Relaxed structures: amorphous SiO2/HfO2 with an oxide layer of 50% Al and 50% Be

Each slab has the added oxide between SiO2 below and HfO2 above. Learned potentials melted, quenched and relaxed it. DFT then relaxed only its middle, for up to 12 steps.

A slab (Al4Be4Hf24O106Si24), relaxed in r2SCAN:
162
Lattice="10.5 0 0 0 10.5 0 0 0 28" pbc="T T F"
O 0.847 8.879 5.128
O 0.932 1.259 5.343
O 0.265 6.257 5.455
O 2.784 7.264 5.47
Si 1.23 7.497 5.898
O 1.045 3.868 6.048
Si 0.783 10.255 5.979
O 8.918 4.305 6.117
O 5.348 8.243 6.08
O 4.71 5.647 6.208
Si 4.135 7.156 6.327
Si 10.377 4.962 6.361
Si 1.398 2.364 6.472
O 9.794 10.191 6.575
O 8.168 1.87 6.698
O 2.973 2.084 6.774
O 4.761 0.127 6.864
O 6.418 3.913 6.895
O 2.071 10.156 6.997
Si 7.937 3.423 7.072
Si 5.804 9.42 7.148
O 7.31 9.97 7.08
Si 8.584 0.428 7.322
Si 3.33 0.616 7.403
Si 5.347 4.935 7.523
O 1.03 7.616 7.527
O 0.608 2.029 7.853
O 10.328 5.417 7.924
O 3.703 7.353 7.886
O 4.253 4.157 8.433
O 5.888 6.121 8.545
O 8.192 3.64 8.645
Si 0.256 6.779 8.692
O 5.713 8.797 8.652
O 9.165 0.664 8.844
Si 4.938 7.411 8.942
O 3.46 0.611 9.011
O 9.506 7.627 9.213
Si 10.444 1.56 9.259
Si 4.222 3.416 9.848
O 1.054 0.754 10.103
Si 8.804 3.865 10.074
O 1.179 6.401 10.057
O 5.386 2.248 10.178
O 2.775 2.796 10.185
O 10.036 2.824 10.214
Si 2.615 1.152 10.28
O 8.98 5.339 10.532
O 4.614 7.421 10.531
Al 8.77 7.076 10.682
O 4.904 4.384 11.004
O 7.64 3.267 11.107
O 7.201 7.616 11.073
Si 6.011 3.212 11.355
Si 0.797 6.284 11.647
O 3.129 0.638 11.71
Si 5.754 7.495 11.7
O 9.98 7.162 11.99
O 0.833 4.709 12.13
Be 8.133 2.543 12.476
O 8.001 1.086 12.575
O 5.614 6.226 12.686
O 5.494 8.804 12.705
O 1.79 6.922 12.837
O 6.156 3.015 12.941
O 1.048 2.184 13.139
O 9.207 3.629 13.228
Si 0.413 3.647 13.251
Hf 2.58 1 13.544
O 1.434 9.449 13.653
O 8.207 8.776 13.8
Al 7.955 10.485 13.827
Si 1.113 7.896 13.923
Be 5.088 3.189 14.021
O 3.89 2.278 14.144
Be 8.685 4.669 14.319
Al 6.095 5.967 14.262
Si 5.307 9.031 14.272
O 7.952 6.101 14.423
O 3.871 9.672 14.594
O 10.224 7.432 14.741
O 0.778 4.154 14.793
Si 8.609 7.628 14.803
O 6.338 10.238 14.891
O 8.993 0.86 15.001
O 5.624 4.414 15.013
Be 2.39 9.388 15.014
O 5.686 7.574 15.088
O 1.955 7.869 15.434
O 8.83 3.873 15.635
O 1.928 0.305 15.656
Si 8.608 2.248 15.666
O 7.056 2.195 16.154
O 8.101 8.012 16.365
Hf 0.445 4.088 16.716
Hf 5.891 0.555 16.785
Al 0.854 7.548 16.839
O 9.717 2.115 16.945
O 4.637 2.166 16.941
O 10.248 6.057 17.018
Hf 0.757 0.589 17.141
Hf 5.778 4.007 17.053
O 4.738 5.841 17.062
O 0.001 9.147 17.119
O 5.06 9.201 17.125
Hf 6.135 7.368 17.219
O 7.197 5.54 17.267
O 2.023 5.005 17.441
O 1.622 2.49 17.541
O 7.505 0.281 17.977
O 2.257 7.679 18.059
Hf 8.845 9.125 18.368
O 2.24 0.214 18.459
Hf 3.356 2.098 18.475
O 6.94 3.265 18.542
Hf 3.35 5.877 18.465
Hf 8.79 5.91 18.455
Hf 3.577 9.195 18.532
Hf 8.479 2.144 18.611
O 7.445 7.655 18.744
O 9.688 4.003 18.807
O 4.716 0.511 18.942
O 4.328 3.961 18.854
O 9.878 0.45 18.985
O 4.721 7.489 19.009
O 9.959 7.504 19.054
O 3.49 2.228 20.614
O 8.738 2.227 20.611
O 3.486 5.72 20.616
O 8.735 5.72 20.618
O 3.489 9.219 20.618
O 8.737 9.217 20.616
O 0.763 2.223 20.811
O 6.014 2.222 20.806
O 0.761 5.722 20.82
O 6.012 5.721 20.814
O 0.763 9.219 20.814
O 6.013 9.22 20.811
Hf 4.901 0.472 21.1
Hf 10.151 0.471 21.098
Hf 4.897 3.971 21.099
Hf 10.148 3.971 21.103
Hf 4.898 7.469 21.1
Hf 10.148 7.471 21.106
Hf 2.235 2.222 22.198
Hf 7.485 2.222 22.195
Hf 2.234 5.72 22.203
Hf 7.483 5.72 22.201
Hf 2.234 9.22 22.202
Hf 7.483 9.22 22.199
O 1.088 0.472 22.624
O 3.528 0.473 22.57
O 6.338 0.473 22.624
O 8.777 0.474 22.565
O 1.085 3.969 22.63
O 3.526 3.971 22.573
O 6.336 3.97 22.624
O 8.777 3.97 22.575
O 1.085 7.473 22.634
O 3.525 7.47 22.571
O 6.335 7.472 22.627
O 8.775 7.471 22.576
